Relaxed crystal structures

GeSi64 (P-43m), relaxed in r2SCAN:
{"group": "P-43m", "cell": {"a": 10.92}, "sites": [["Ge", "1a", 0, 0, 0], ["Si", "4e", 0.1324, 0.1324, 0.1324], ["Si", "4e", 0.2563, 0.2563, 0.2563], ["Si", "4e", 0.6249, 0.6249, 0.6249], ["Si", "4e", 0.7496, 0.7496, 0.7496], ["Si", "6f", 0.2546, 0, 0], ["Si", "6g", 0.2504, 0.5, 0.5], ["Si", "12h", 0.2504, 0.5, 0], ["Si", "12i", 0.1264, 0.1264, 0.6239], ["Si", "12i", 0.3765, 0.3765, 0.1245]]}

TlSi15As (P3m1), relaxed in r2SCAN:
{"group": "P3m1", "cell": {"a": 3.825, "c": 28.821}, "sites": [["Tl", "1b", "1/3", "2/3", 0.0064], ["Si", "1a", 0, 0, 0.0868], ["Si", "1b", "1/3", "2/3", 0.1168], ["Si", "1b", "1/3", "2/3", 0.1987], ["Si", "1c", "2/3", "1/3", 0.2261], ["Si", "1c", "2/3", "1/3", 0.3079], ["Si", "1a", 0, 0, 0.3354], ["Si", "1a", 0, 0, 0.4172], ["Si", "1b", "1/3", "2/3", 0.4448], ["Si", "1b", "1/3", "2/3", 0.5266], ["Si", "1c", "2/3", "1/3", 0.5542], ["Si", "1c", "2/3", "1/3", 0.6359], ["Si", "1a", 0, 0, 0.6635], ["Si", "1a", 0, 0, 0.7453], ["Si", "1b", "1/3", "2/3", 0.7726], ["Si", "1b", "1/3", "2/3", 0.8538], ["As", "1c", "2/3", "1/3", 0.8896]]}

CsSi21As3 (Pm), relaxed in r2SCAN:
{"group": "Pm", "cell": {"a": 6.591, "b": 3.827, "c": 23.083, "beta": 90.04}, "sites": [["Cs", "1a", 0.3453, 0, 0.0049], ["As", "1a", -0.0025, 0, 0.1293], ["Si", "1b", 0.492, 0.5, 0.1311], ["Si", "1a", 0.3347, 0, 0.1713], ["Si", "1b", 0.8231, 0.5, 0.1697], ["Si", "1a", 0.3291, 0, 0.2729], ["Si", "1b", 0.833, 0.5, 0.2717], ["Si", "1a", 0.6651, 0, 0.3058], ["Si", "1b", 0.165, 0.5, 0.3075], ["Si", "1a", 0.6658, 0, 0.4082], ["Si", "1b", 0.1649, 0.5, 0.4094], ["Si", "1a", -0.0012, 0, 0.4437], ["Si", "1b", 0.4999, 0.5, 0.443], ["Si", "1a", -0.0008, 0, 0.5457], ["Si", "1b", 0.5001, 0.5, 0.5452], ["Si", "1a", 0.3339, 0, 0.5797], ["Si", "1b", 0.8333, 0.5, 0.5802], ["Si", "1a", 0.3343, 0, 0.6819], ["Si", "1b", 0.8338, 0.5, 0.6823], ["Si", "1a", 0.668, 0, 0.7166], ["Si", "1b", 0.1682, 0.5, 0.7161], ["Si", "1a", 0.6688, 0, 0.8179], ["Si", "1b", 0.1674, 0.5, 0.8173], ["As", "1a", 0.0029, 0, 0.8624], ["As", "1b", 0.5018, 0.5, 0.8619]]}

TlSi17Sb (P3m1), relaxed in r2SCAN:
{"group": "P3m1", "cell": {"a": 3.857, "c": 32.357}, "sites": [["Tl", "1b", "1/3", "2/3", 0.0038], ["Si", "1a", 0, 0, 0.0751], ["Si", "1b", "1/3", "2/3", 0.1017], ["Si", "1b", "1/3", "2/3", 0.1746], ["Si", "1c", "2/3", "1/3", 0.1986], ["Si", "1c", "2/3", "1/3", 0.2716], ["Si", "1a", 0, 0, 0.2957], ["Si", "1a", 0, 0, 0.3686], ["Si", "1b", "1/3", "2/3", 0.3928], ["Si", "1b", "1/3", "2/3", 0.4657], ["Si", "1c", "2/3", "1/3", 0.4899], ["Si", "1c", "2/3", "1/3", 0.5627], ["Si", "1a", 0, 0, 0.5869], ["Si", "1a", 0, 0, 0.6598], ["Si", "1b", "1/3", "2/3", 0.6839], ["Si", "1b", "1/3", "2/3", 0.7568], ["Si", "1c", "2/3", "1/3", 0.7808], ["Si", "1c", "2/3", "1/3", 0.8531], ["Sb", "1a", 0, 0, 0.892]]}

CdSi20As2 (P-3m1), relaxed in r2SCAN:
{"group": "P-3m1", "cell": {"a": 3.819, "c": 38.961}, "sites": [["Cd", "1a", 0, 0, 0], ["As", "2d", "2/3", "1/3", 0.0793], ["Si", "2c", 0, 0, 0.106], ["Si", "2c", 0, 0, 0.1661], ["Si", "2d", "1/3", "2/3", 0.1864], ["Si", "2d", "1/3", "2/3", 0.247], ["Si", "2d", "2/3", "1/3", 0.2674], ["Si", "2d", "2/3", "1/3", 0.3279], ["Si", "2c", 0, 0, 0.3484], ["Si", "2c", 0, 0, 0.4088], ["Si", "2d", "1/3", "2/3", 0.4293], ["Si", "2d", "1/3", "2/3", 0.4898]]}

CuSi17As3 (Pm), relaxed in r2SCAN:
{"group": "Pm", "cell": {"a": 6.584, "b": 3.795, "c": 17.514, "beta": 83.45}, "sites": [["Cu", "1a", 0.5419, 0, -0.0183], ["As", "1a", 0.1253, 0, 0.0543], ["Si", "1b", 0.6148, 0.5, 0.0596], ["Si", "1a", 0.4327, 0, 0.1166], ["Si", "1b", 0.9342, 0.5, 0.1092], ["Si", "1a", 0.3947, 0, 0.2507], ["Si", "1b", 0.8988, 0.5, 0.2451], ["Si", "1a", 0.7184, 0, 0.2925], ["Si", "1b", 0.2133, 0.5, 0.2953], ["Si", "1a", 0.6754, 0, 0.4284], ["Si", "1b", 0.1728, 0.5, 0.4303], ["Si", "1a", -0.0077, 0, 0.4762], ["Si", "1b", 0.494, 0.5, 0.4751], ["Si", "1a", -0.048, 0, 0.6113], ["Si", "1b", 0.4525, 0.5, 0.6109], ["Si", "1a", 0.2714, 0, 0.6572], ["Si", "1b", 0.7715, 0.5, 0.6573], ["Si", "1a", 0.2238, 0, 0.7918], ["Si", "1b", 0.7371, 0.5, 0.7914], ["As", "1a", 0.5464, 0, 0.8473], ["As", "1b", 0.0452, 0.5, 0.8547]]}

CuSi17As3 (Pm), no spin, relaxed in r2SCAN:
{"group": "Pm", "cell": {"a": 6.587, "b": 3.81, "c": 17.462, "beta": 82.92}, "sites": [["Cu", "1a", 0.5036, 0, -0.0265], ["As", "1a", 0.1325, 0, 0.0481], ["As", "1b", 0.6307, 0.5, 0.0532], ["Si", "1a", 0.4368, 0, 0.1154], ["Si", "1b", 0.9515, 0.5, 0.1099], ["Si", "1a", 0.3996, 0, 0.2495], ["Si", "1b", 0.9015, 0.5, 0.2454], ["Si", "1a", 0.7211, 0, 0.2927], ["Si", "1b", 0.217, 0.5, 0.2941], ["Si", "1a", 0.675, 0, 0.4291], ["Si", "1b", 0.1742, 0.5, 0.4299], ["Si", "1a", -0.0073, 0, 0.4756], ["Si", "1b", 0.4933, 0.5, 0.4758], ["Si", "1a", -0.0522, 0, 0.6112], ["Si", "1b", 0.4486, 0.5, 0.6124], ["Si", "1a", 0.2651, 0, 0.6579], ["Si", "1b", 0.7682, 0.5, 0.6579], ["Si", "1a", 0.223, 0, 0.7938], ["Si", "1b", 0.7233, 0.5, 0.7936], ["Si", "1a", 0.5423, 0, 0.8422], ["As", "1b", 0.0364, 0.5, 0.8511]]}

CsSi21As3 (P-31m), relaxed in r2SCAN:
{"group": "P-31m", "cell": {"a": 6.642, "c": 29.111}, "sites": [["Cs", "2c", "1/3", "2/3", 0], ["As", "6k", 0.3328, 0, 0.1025], ["Si", "2e", 0, 0, 0.1364], ["Si", "4h", "1/3", "2/3", 0.1369], ["Si", "2e", 0, 0, 0.2168], ["Si", "4h", "1/3", "2/3", 0.2171], ["Si", "6k", 0.6669, 0, 0.2435], ["Si", "6k", 0.6667, 0, 0.3246], ["Si", "6k", 0.3334, 0, 0.3515], ["Si", "6k", 0.3333, 0, 0.4325], ["Si", "2e", 0, 0, 0.4595], ["Si", "4h", "1/3", "2/3", 0.4595]]}

CsSi25As3 (P3m1), relaxed in r2SCAN:
{"group": "P3m1", "cell": {"a": 3.857, "c": 47.736}, "sites": [["Cs", "1a", 0, 0, 0], ["As", "1c", "2/3", "1/3", 0.0611], ["Si", "1a", 0, 0, 0.0814], ["Si", "1a", 0, 0, 0.1304], ["Si", "1b", "1/3", "2/3", 0.1464], ["Si", "1b", "1/3", "2/3", 0.1958], ["Si", "1c", "2/3", "1/3", 0.2121], ["Si", "1c", "2/3", "1/3", 0.2615], ["Si", "1a", 0, 0, 0.2778], ["Si", "1a", 0, 0, 0.3271], ["Si", "1b", "1/3", "2/3", 0.3434], ["Si", "1b", "1/3", "2/3", 0.3929], ["Si", "1c", "2/3", "1/3", 0.4089], ["Si", "1c", "2/3", "1/3", 0.4577], ["As", "1a", 0, 0, 0.476], ["Si", "1a", 0, 0, 0.5266], ["Si", "1b", "1/3", "2/3", 0.5416], ["Si", "1b", "1/3", "2/3", 0.591], ["Si", "1c", "2/3", "1/3", 0.6072], ["Si", "1c", "2/3", "1/3", 0.6566], ["Si", "1a", 0, 0, 0.6729], ["Si", "1a", 0, 0, 0.7223], ["Si", "1b", "1/3", "2/3", 0.7386], ["Si", "1b", "1/3", "2/3", 0.788], ["Si", "1c", "2/3", "1/3", 0.8043], ["Si", "1c", "2/3", "1/3", 0.8537], ["Si", "1a", 0, 0, 0.8697], ["Si", "1a", 0, 0, 0.9187], ["As", "1b", "1/3", "2/3", 0.939]]}

CsSi27Sb3 (P-31m), relaxed in r2SCAN:
{"group": "P-31m", "cell": {"a": 6.725, "c": 36.254}, "sites": [["Cs", "2c", "1/3", "2/3", 0], ["Sb", "6k", 0.3317, 0, 0.0882], ["Si", "6k", 0.6656, 0, 0.1228], ["Si", "6k", 0.6672, 0, 0.1877], ["Si", "2e", 0, 0, 0.2087], ["Si", "4h", "1/3", "2/3", 0.2085], ["Si", "2e", 0, 0, 0.2737], ["Si", "4h", "1/3", "2/3", 0.2736], ["Si", "6k", 0.3334, 0, 0.2948], ["Si", "6k", 0.3334, 0, 0.3598], ["Si", "6k", 0.6667, 0, 0.3811], ["Si", "6k", 0.6667, 0, 0.4462], ["Si", "2e", 0, 0, 0.4675], ["Si", "4h", "1/3", "2/3", 0.4675]]}

CsSi27Sb3 (Cmmm), relaxed in r2SCAN:
{"group": "Cmmm", "cell": {"a": 11.505, "b": 63.624, "c": 3.89}, "sites": [["Cs", "4h", 0.1972, 0, 0.5], ["Sb", "4i", 0, 0.0413, 0], ["Sb", "8p", 0.3704, 0.0439, 0], ["Si", "4j", 0, 0.0668, 0.5], ["Si", "8q", 0.34, 0.0697, 0.5], ["Si", "8q", 0.1648, 0.089, 0.5], ["Si", "4j", 0, 0.4079, 0.5], ["Si", "8p", 0.1675, 0.1105, 0], ["Si", "4i", 0, 0.3872, 0], ["Si", "4i", 0, 0.132, 0], ["Si", "8p", 0.3302, 0.1331, 0], ["Si", "4j", 0, 0.1534, 0.5], ["Si", "8q", 0.3315, 0.1542, 0.5], ["Si", "8q", 0.1647, 0.1754, 0.5], ["Si", "4j", 0, 0.3247, 0.5], ["Si", "8p", 0.1653, 0.1966, 0], ["Si", "4i", 0, 0.3035, 0], ["Si", "4i", 0, 0.2184, 0], ["Si", "8p", 0.3328, 0.2179, 0], ["Si", "4j", 0, 0.2395, 0.5], ["Si", "8q", 0.3329, 0.2391, 0.5]]}

CsSi27Sb3 (Pmma), relaxed in r2SCAN:
{"group": "Pmma", "cell": {"a": 11.495, "b": 3.891, "c": 32.052}, "sites": [["Cs", "2b", 0, 0.5, 0], ["Sb", "2e", 0.25, 0, 0.0822], ["Sb", "4i", 0.6211, 0, 0.0927], ["Si", "2f", 0.25, 0.5, 0.1336], ["Si", "4j", 0.5898, 0.5, 0.1435], ["Si", "4j", 0.4118, 0.5, 0.1797], ["Si", "2f", 0.25, 0.5, 0.8122], ["Si", "4i", 0.4162, 0, 0.2225], ["Si", "2e", 0.25, 0, 0.7714], ["Si", "2e", 0.25, 0, 0.2658], ["Si", "4i", 0.5787, 0, 0.2679], ["Si", "2f", 0.25, 0.5, 0.3082], ["Si", "4j", 0.5807, 0.5, 0.3098], ["Si", "4j", 0.4144, 0.5, 0.3521], ["Si", "2f", 0.25, 0.5, 0.6485], ["Si", "4i", 0.4151, 0, 0.3941], ["Si", "2e", 0.25, 0, 0.6063], ["Si", "2e", 0.25, 0, 0.4373], ["Si", "4i", 0.5829, 0, 0.4363], ["Si", "2f", 0.25, 0.5, 0.4793], ["Si", "4j", 0.5829, 0.5, 0.4784]]}

CsSi21As3 (Cmmm), no spin, relaxed in r2SCAN:
{"group": "Cmmm", "cell": {"a": 11.451, "b": 51.152, "c": 3.818}, "sites": [["Cs", "4h", 0.2015, 0, 0.5], ["As", "4i", 0, 0.0451, 0], ["As", "8p", 0.3879, 0.0501, 0], ["Si", "4j", 0, 0.0727, 0.5], ["Si", "8q", 0.3462, 0.0779, 0.5], ["Si", "8q", 0.1654, 0.1006, 0.5], ["Si", "4j", 0, 0.3929, 0.5], ["Si", "8p", 0.1683, 0.1279, 0], ["Si", "4i", 0, 0.3672, 0], ["Si", "4i", 0, 0.1548, 0], ["Si", "8p", 0.3279, 0.1571, 0], ["Si", "4j", 0, 0.1821, 0.5], ["Si", "8q", 0.3301, 0.1836, 0.5], ["Si", "8q", 0.1638, 0.2101, 0.5], ["Si", "4j", 0, 0.2906, 0.5], ["Si", "8p", 0.1653, 0.2369, 0], ["Si", "4i", 0, 0.2639, 0]]}
